Relaxed structures from a DFT study of the aqueous cleavage of the Si-N bond of Si(NHSiH3)F2-NHSiH3 (a cluster model of silicon nitride) by water; 3 further explicit waters

They can include metastable forms and fragments. Learned potentials proposed many of the starting structures.

The reactants' complex (2 F, 16 H, 2 N, 4 O and 3 Si atoms, singlet), relaxed in B3LYP-D4 in a continuum of water:
27
pbc="F F F"
F 2.034 2.388 1.083
Si 1.214 1.644 -0.096
F 1.616 2.558 -1.369
N -0.415 1.734 0.316
Si -1.282 2.748 1.429
N 1.761 0.087 -0.422
Si 2.93 -0.528 -1.55
O -2.232 -0.33 -0.785
O -0.647 -2.4 -1.62
O 0.385 -2.159 0.925
O -2.024 -1.218 1.816
H -1.015 1.044 -0.163
H -0.404 3.866 1.842
H -1.705 1.992 2.638
H -2.506 3.281 0.78
H 1.305 -0.65 0.139
H 2.274 -1.243 -2.677
H 3.717 0.605 -2.089
H 3.833 -1.489 -0.869
H -1.721 -1.062 -1.213
H -3.062 -0.254 -1.279
H -0.177 -2.417 -0.751
H 0.028 -2.155 -2.27
H -0.444 -1.862 1.377
H 0.736 -2.89 1.455
H -2.224 -0.828 0.931
H -1.975 -0.463 2.422

The products' complex (2 F, 16 H, 2 N, 4 O and 3 Si atoms, singlet), relaxed in B3LYP-D4 in a continuum of water:
27
pbc="F F F"
F -0.439 -0.337 0.143
Si 0.297 0.986 -0.686
F 1.066 2.301 -1.491
N -1.233 1.35 -1.437
Si -2.771 0.725 -0.93
N 1.184 -0.581 2.475
Si -0.426 -1.362 2.855
O 2.439 -1.941 0.364
O 1.364 -0.12 -1.387
O 0.723 1.607 0.826
O -0.901 0.055 -4.077
H -0.981 0.456 -3.183
H -3.81 1.471 -1.689
H -2.92 -0.717 -1.246
H -3.052 0.91 0.518
H 3.405 -1.875 0.323
H -0.261 -1.91 4.218
H -0.646 -2.439 1.879
H -1.449 -0.305 2.83
H 1.761 -0.415 3.309
H -1.271 2.247 -1.922
H 2.009 0.287 -1.983
H -0.267 -0.668 -3.959
H 1.751 -1.159 1.802
H 2.107 -1.317 -0.328
H 1.056 0.34 1.983
H 1.265 2.409 0.794

An intermediate (2 F, 16 H, 2 N, 4 O and 3 Si atoms, singlet), relaxed in B3LYP-D4 in a continuum of water:
27
pbc="F F F"
F -2.277 -1.244 -0.354
Si -0.962 -0.48 0.264
F -1.919 0.32 1.43
N -0.028 -1.251 1.481
Si -0.058 -0.917 3.178
N -0.544 1.031 -0.489
Si -1.326 2.554 -0.177
O 2.228 1.345 0.461
O 0.029 -1.445 -1.045
O 2.611 -1.015 -0.881
O -0.819 -1.227 -3.536
H 0.669 -1.932 1.186
H -1.337 -1.297 3.833
H 1.029 -1.721 3.794
H 0.194 0.515 3.485
H -0.1 0.971 -1.405
H -0.788 3.518 -1.171
H -1.015 3.06 1.182
H -2.803 2.51 -0.331
H 1.265 1.311 0.263
H 2.289 1.235 1.422
H -0.297 -1.372 -1.992
H 1.03 -1.302 -1.048
H 2.615 -0.153 -0.395
H 3.05 -0.838 -1.727
H -1.184 -0.342 -3.695
H -1.552 -1.834 -3.729

An intermediate (2 F, 16 H, 2 N, 4 O and 3 Si atoms, singlet), relaxed in B3LYP-D4 in a continuum of water:
27
pbc="F F F"
F -0.658 0.098 0.822
Si 0.143 -1.247 0.001
F 0.986 -2.526 -0.777
N -0.077 -0.391 -1.518
Si -1.361 0.742 -1.827
N -1.033 -2.317 0.679
Si -2.323 -1.936 1.759
O 0.195 2.55 1.575
O 2.131 1.443 -1.774
O 2.413 1.528 0.769
O 1.539 -0.862 0.915
H 0.162 -0.961 -2.33
H -2.688 0.292 -1.337
H -1.077 2.071 -1.236
H -1.448 0.904 -3.303
H -0.935 -3.3 0.432
H -3.019 -3.214 2.072
H -3.33 -1.006 1.186
H -1.866 -1.349 3.046
H 2.403 1.604 -0.256
H -0.163 3.237 0.991
H 2.874 1.031 -2.244
H 1.416 0.753 -1.749
H 1.607 2.068 1.1
H 2.119 0.549 0.915
H 2.267 -1.484 0.765
H -0.278 1.725 1.325

An intermediate (2 F, 16 H, 2 N, 4 O and 3 Si atoms, singlet), relaxed in B3LYP-D4 in a continuum of water:
27
pbc="F F F"
F -2.168 -0.121 0.495
Si -0.597 -0.703 0.756
F -1.028 -2.214 0.274
N -0.668 -0.312 2.425
Si -1.989 0.466 3.239
N 1.262 -1.455 0.983
Si 2.62 -0.262 1.03
O 1.135 -0.774 -2.777
O -1.292 2.069 -1.842
O 0.082 0.235 -0.431
O -0.322 1.075 -4.207
H 0.11 -0.554 3.035
H -1.574 0.624 4.657
H -3.243 -0.329 3.212
H -2.29 1.812 2.689
H 1.28 -2.068 1.808
H 2.152 0.944 1.738
H 3.027 0.018 -0.357
H 3.732 -0.893 1.778
H 0.25 0.385 -3.786
H 1.411 -2.096 0.193
H -0.503 0.906 -0.875
H -2.255 1.956 -1.83
H 0.792 -0.493 -1.897
H 0.791 -1.671 -2.906
H -1.008 1.781 -2.746
H 0.292 1.673 -4.66

A reactant or product on its own (2 F, 5 H, 1 N, 1 O and 2 Si atoms, singlet), relaxed in B3LYP-D4 in a continuum of water:
11
pbc="F F F"
O -0.87 -0.679 1.599
Si -1.295 -0.298 0.088
F -2.3 0.957 0.136
F -2.203 -1.433 -0.591
N 0.084 -0.042 -0.831
Si 1.683 0.453 -0.33
H -1.481 -0.571 2.345
H -0.021 -0.196 -1.838
H 2.556 -0.709 -0.029
H 2.287 1.232 -1.436
H 1.558 1.286 0.887
